Relaxed surfaces of TiSe2 (P-3m1)

Miller indices refer to the conventional cell with roughly a = 3.5 Å, c = 6.3 Å. A slab's termination, or an adsorbate's site, needn't be the most stable one. Unless it was free, the lattice is the bulk crystal's, which may come from another functional.

A (0001) slab (4 Se and 2 Ti atoms), relaxed in r2SCAN:
6
Lattice="3.5623 0 0 -1.7812 3.0851 0 0 0 24.0446" pbc="T T F"
Se 1.781 1.028 7.345
Ti 0 0 8.865
Se 0 2.057 10.382
Se 1.781 1.028 13.663
Ti 0 0 15.179
Se 0 2.057 16.699
